Relaxed structures: Im-3m Na(110) on P63mc MoN(10-10)

8 cells of Na(110) on 3 of MoN(10-10), with [1-10] along [1-210]; the film is strained by +1.1% and −3.1% in the plane and +0.5% along its normal. The learned potential PET-MAD placed the film on the substrate, for up to three pairs of terminations. DFT then relaxed up to 6 Å on each side of the interface, with the rest of the substrate held and the rest of the film rigid, and the same atoms of each slab alone.

The interface (Mo72N72Na32), relaxed in r2SCAN+rVV10:
176
Lattice="0 5.7333 0 -16.9112 0 0 0 0 38.4" pbc="T T F"
N -12.697 1.425 6.845
N -7.06 1.425 6.845
N -1.423 1.425 6.845
N -12.7 4.296 6.846
N -7.063 4.296 6.846
N -1.426 4.296 6.846
Mo -13.968 5.731 7.547
Mo -8.331 5.731 7.547
Mo -2.694 5.731 7.547
Mo -14.025 2.859 7.631
Mo -11.372 2.867 7.58
Mo -8.387 2.859 7.631
Mo -5.735 2.867 7.58
Mo -2.75 2.859 7.631
Mo -0.098 2.867 7.58
Mo -11.333 5.729 7.632
Mo -5.696 5.729 7.632
Mo -0.059 5.729 7.632
N -15.507 1.426 8.061
N -9.87 1.426 8.061
N -4.233 1.426 8.061
N -15.504 4.297 8.059
N -9.867 4.297 8.059
N -4.23 4.297 8.059
N -12.76 5.726 9.148
N -7.123 5.726 9.148
N -1.486 5.726 9.148
N -12.635 2.859 9.162
N -6.998 2.859 9.162
N -1.361 2.859 9.162
Mo -16.884 1.347 9.884
Mo -11.247 1.347 9.884
Mo -5.61 1.347 9.884
Mo -14.126 1.515 9.942
Mo -8.489 1.515 9.942
Mo -2.852 1.515 9.942
Mo -14.125 4.21 9.944
Mo -8.488 4.21 9.944
Mo -2.85 4.21 9.944
Mo -16.884 4.372 9.882
Mo -11.247 4.372 9.882
Mo -5.61 4.372 9.882
N -15.61 2.862 10.754
N -9.973 2.862 10.754
N -4.336 2.862 10.754
N -15.462 5.728 10.756
N -9.825 5.728 10.756
N -4.188 5.728 10.756
N -12.653 1.433 11.572
N -7.016 1.433 11.572
N -1.379 1.433 11.572
N -12.655 4.3 11.571
N -7.018 4.3 11.571
N -1.381 4.3 11.571
Mo -14.083 2.867 12.293
Mo -8.446 2.867 12.293
Mo -2.809 2.867 12.293
Mo -14.118 0 12.427
Mo -11.299 0 12.427
Mo -8.481 0 12.427
Mo -5.662 0 12.427
Mo -2.844 0 12.427
Mo -0.025 0 12.427
Mo -16.901 2.867 12.561
Mo -11.264 2.867 12.561
Mo -5.627 2.867 12.561
N -15.455 1.432 13.254
N -9.818 1.432 13.254
N -4.181 1.432 13.254
N -15.455 4.301 13.254
N -9.818 4.301 13.254
N -4.181 4.301 13.254
N -12.637 0 14.081
N -7 0 14.081
N -1.363 0 14.081
N -12.814 2.867 14.082
N -7.177 2.867 14.082
N -1.54 2.867 14.082
Mo -16.901 1.549 14.843
Mo -11.264 1.549 14.843
Mo -5.627 1.549 14.843
Mo -16.901 4.184 14.843
Mo -11.264 4.184 14.843
Mo -5.627 4.184 14.843
Mo -14.083 1.318 14.976
Mo -8.446 1.318 14.976
Mo -2.809 1.318 14.976
Mo -14.083 4.416 14.976
Mo -8.446 4.416 14.976
Mo -2.809 4.416 14.976
N -15.64 0 15.733
N -9.998 0 15.739
N -4.365 0 15.737
N -9.798 2.866 15.746
N -15.442 2.866 15.751
N -4.169 2.866 15.761
N -12.649 1.446 16.558
N -7.006 1.446 16.564
N -1.374 1.449 16.561
N -12.644 4.287 16.559
N -7.001 4.286 16.565
N -1.369 4.285 16.562
Mo -14.065 5.732 17.292
Mo -8.422 5.731 17.317
Mo -2.791 5.731 17.297
Mo -14.125 2.87 17.448
Mo -11.312 2.862 17.399
Mo -8.488 2.87 17.437
Mo -5.675 2.862 17.438
Mo -2.848 2.869 17.45
Mo -0.038 2.863 17.414
Mo -11.277 0.004 17.514
Mo -5.637 0.003 17.528
Mo -0.003 0.004 17.521
N -15.486 1.421 18.176
N -9.857 1.432 18.178
N -4.206 1.42 18.185
N -15.491 4.313 18.175
N -9.863 4.301 18.177
N -4.213 4.313 18.184
N -12.796 0.002 19.076
N -7.145 0.001 19.11
N -1.515 0.002 19.079
N -12.613 2.868 19.107
N -6.984 2.868 19.131
N -1.334 2.868 19.134
Mo -11.258 1.298 19.748
Mo -5.607 1.331 19.75
Mo -11.259 4.444 19.749
Mo -16.885 1.306 19.755
Mo -14.13 1.602 19.803
Mo -8.509 1.59 19.803
Mo -2.852 1.597 19.82
Mo -14.13 4.136 19.804
Mo -8.508 4.148 19.8
Mo -2.851 4.144 19.816
Mo -16.884 4.436 19.755
Mo -5.605 4.411 19.753
N -9.831 0.001 20.516
N -15.579 2.868 20.535
N -15.464 0.001 20.583
N -4.195 0 20.608
N -9.953 2.867 20.607
N -4.315 2.868 20.552
Na -1.61 0.017 22.492
Na -11.783 2.886 22.484
Na -14.015 0.014 22.576
Na -5.52 0.033 22.688
Na -16.336 2.884 22.73
Na -7.56 2.896 22.656
Na -9.683 0.042 22.793
Na -3.571 2.9 22.79
Na -14.015 2.903 25.644
Na -16.184 0.036 25.66
Na -11.928 0.038 25.693
Na -7.656 0.04 25.734
Na -3.467 0.039 25.747
Na -9.802 2.906 25.713
Na -1.384 2.905 25.737
Na -5.587 2.907 25.776
Na -14.037 0.04 28.756
Na -9.809 0.04 28.756
Na -5.581 0.04 28.756
Na -1.353 0.04 28.756
Na -16.151 2.907 28.756
Na -11.923 2.907 28.756
Na -7.695 2.907 28.756
Na -3.467 2.907 28.756
Na -16.15 0.044 31.727
Na -11.922 0.044 31.727
Na -7.695 0.044 31.727
Na -3.467 0.044 31.727
Na -14.036 2.911 31.727
Na -9.809 2.911 31.727
Na -5.581 2.911 31.727
Na -1.353 2.911 31.727

The strained slab of Im-3m Na(110) alone (Na32), relaxed in r2SCAN+rVV10:
32
Lattice="0 5.7333 0 -16.9112 0 0 0 0 22.4" pbc="T T F"
Na -14.019 0.061 6.803
Na -9.801 0.057 6.811
Na -5.57 0.058 6.783
Na -1.336 0.058 6.787
Na -16.135 2.926 6.79
Na -11.909 2.924 6.807
Na -7.692 2.923 6.797
Na -3.45 2.924 6.803
Na -16.148 0.044 9.698
Na -11.919 0.055 9.703
Na -7.684 0.052 9.702
Na -3.463 0.053 9.699
Na -14.03 2.915 9.697
Na -9.807 2.923 9.704
Na -5.579 2.919 9.7
Na -1.337 2.914 9.709
Na -14.029 0.05 12.646
Na -9.801 0.05 12.646
Na -5.573 0.05 12.646
Na -1.345 0.05 12.646
Na -16.143 2.916 12.646
Na -11.915 2.916 12.646
Na -7.687 2.916 12.646
Na -3.459 2.916 12.646
Na -16.143 0.054 15.617
Na -11.915 0.054 15.617
Na -7.687 0.054 15.617
Na -3.459 0.054 15.617
Na -14.029 2.92 15.617
Na -9.801 2.92 15.617
Na -5.573 2.92 15.617
Na -1.345 2.92 15.617

The interface (Mo72N72Na32), relaxed in r2SCAN+rVV10:
176
Lattice="0 5.7333 0 -16.9112 0 0 0 0 38.4" pbc="T T F"
N -12.689 5.728 6.845
N -7.052 5.728 6.845
N -1.415 5.728 6.845
N -12.651 2.861 6.856
N -7.014 2.861 6.856
N -1.377 2.861 6.856
Mo -11.365 1.385 7.597
Mo -5.728 1.385 7.597
Mo -0.091 1.385 7.597
Mo -14.015 1.468 7.61
Mo -8.378 1.468 7.61
Mo -2.741 1.468 7.61
Mo -14.015 4.26 7.609
Mo -11.367 4.346 7.596
Mo -8.378 4.26 7.609
Mo -5.729 4.346 7.596
Mo -2.741 4.26 7.609
Mo -0.092 4.346 7.596
N -15.521 2.864 8.073
N -9.884 2.864 8.073
N -4.247 2.864 8.073
N -15.475 5.729 8.078
N -9.838 5.729 8.078
N -4.2 5.729 8.078
N -12.676 1.429 9.16
N -7.039 1.429 9.16
N -1.402 1.429 9.16
N -12.668 4.292 9.159
N -7.03 4.292 9.159
N -1.393 4.292 9.159
Mo -16.865 0.001 9.891
Mo -11.228 0.001 9.891
Mo -5.591 0.001 9.891
Mo -14.129 2.87 9.857
Mo -8.492 2.87 9.857
Mo -2.855 2.87 9.857
Mo -14.112 5.723 9.894
Mo -8.475 5.723 9.894
Mo -2.838 5.723 9.894
Mo -16.89 2.856 9.973
Mo -11.253 2.856 9.973
Mo -5.616 2.856 9.973
N -15.462 1.425 10.764
N -9.825 1.425 10.764
N -4.188 1.425 10.764
N -15.473 4.301 10.764
N -9.836 4.301 10.764
N -4.199 4.301 10.764
N -12.8 2.866 11.586
N -7.163 2.866 11.586
N -1.526 2.866 11.586
N -12.625 5.732 11.573
N -6.988 5.732 11.573
N -1.351 5.732 11.573
Mo -16.901 1.549 12.369
Mo -11.264 1.549 12.369
Mo -5.627 1.549 12.369
Mo -16.901 4.184 12.369
Mo -11.264 4.184 12.369
Mo -5.627 4.184 12.369
Mo -14.083 1.318 12.502
Mo -8.446 1.318 12.502
Mo -2.809 1.318 12.502
Mo -14.083 4.416 12.502
Mo -8.446 4.416 12.502
Mo -2.809 4.416 12.502
N -15.633 0 13.263
N -9.996 0 13.263
N -4.359 0 13.263
N -15.455 2.867 13.264
N -9.818 2.867 13.264
N -4.181 2.867 13.264
N -12.637 1.435 14.091
N -7 1.435 14.091
N -1.363 1.435 14.091
N -12.637 4.299 14.091
N -7 4.299 14.091
N -1.363 4.299 14.091
Mo -14.083 0 14.784
Mo -8.446 0 14.784
Mo -2.809 0 14.784
Mo -14.118 2.867 14.918
Mo -11.299 2.867 14.918
Mo -8.481 2.867 14.918
Mo -5.662 2.867 14.918
Mo -2.844 2.867 14.918
Mo -0.025 2.867 14.918
Mo -16.901 0 15.052
Mo -11.264 0 15.052
Mo -5.627 0 15.052
N -15.473 4.29 15.745
N -9.835 4.289 15.748
N -15.449 1.431 15.755
N -9.806 1.433 15.751
N -4.169 1.433 15.754
N -4.198 4.289 15.754
N -12.645 2.846 16.565
N -7.009 2.848 16.566
N -1.375 2.847 16.571
N -12.794 5.705 16.566
N -7.159 5.704 16.572
N -1.521 5.705 16.572
Mo -11.285 1.325 17.357
Mo -5.65 1.326 17.363
Mo -0.014 1.324 17.375
Mo -14.057 4.2 17.449
Mo -16.883 4.339 17.397
Mo -11.249 4.337 17.406
Mo -5.613 4.335 17.408
Mo -14.074 1.477 17.487
Mo -8.438 1.483 17.493
Mo -2.803 1.476 17.498
Mo -8.42 4.197 17.459
Mo -2.783 4.208 17.471
N -15.575 2.833 18.183
N -9.946 2.822 18.184
N -4.306 2.825 18.19
N -15.439 5.695 18.169
N -9.804 5.708 18.164
N -4.177 5.711 18.173
N -12.582 1.474 19.119
N -6.947 1.472 19.13
N -12.74 4.338 19.122
N -7.106 4.335 19.144
N -1.458 4.328 19.14
N -1.316 1.467 19.155
Mo -14.104 2.792 19.744
Mo -2.836 2.815 19.743
Mo -2.856 0.13 19.759
Mo -14.121 0.173 19.758
Mo -8.496 0.165 19.76
Mo -8.473 2.798 19.755
Mo -16.835 3.075 19.826
Mo -11.216 3.093 19.825
Mo -5.581 3.08 19.838
Mo -16.855 5.66 19.78
Mo -11.226 5.651 19.772
Mo -5.588 5.656 19.778
N -15.537 1.454 20.521
N -9.778 4.325 20.55
N -4.252 1.446 20.605
N -9.904 1.451 20.585
N -15.405 4.317 20.625
N -4.13 4.32 20.567
Na -6.854 1.526 22.494
Na -13.575 4.362 22.491
Na -11.32 1.479 22.585
Na -0.86 4.42 22.644
Na -2.939 1.576 22.679
Na -9.038 4.375 22.741
Na -15.673 1.553 22.794
Na -4.891 4.457 22.782
Na -13.428 1.52 25.688
Na -9.172 1.519 25.678
Na -0.794 1.531 25.728
Na -15.558 4.394 25.725
Na -11.345 4.382 25.65
Na -7.06 4.391 25.734
Na -4.982 1.533 25.752
Na -2.858 4.4 25.769
Na -15.549 1.529 28.759
Na -11.321 1.529 28.759
Na -7.093 1.529 28.759
Na -2.865 1.529 28.759
Na -13.435 4.396 28.759
Na -9.207 4.396 28.759
Na -4.979 4.396 28.759
Na -0.751 4.396 28.759
Na -13.435 1.533 31.73
Na -9.207 1.533 31.73
Na -4.979 1.533 31.73
Na -0.751 1.533 31.73
Na -15.549 4.4 31.73
Na -11.321 4.4 31.73
Na -7.093 4.4 31.73
Na -2.865 4.4 31.73
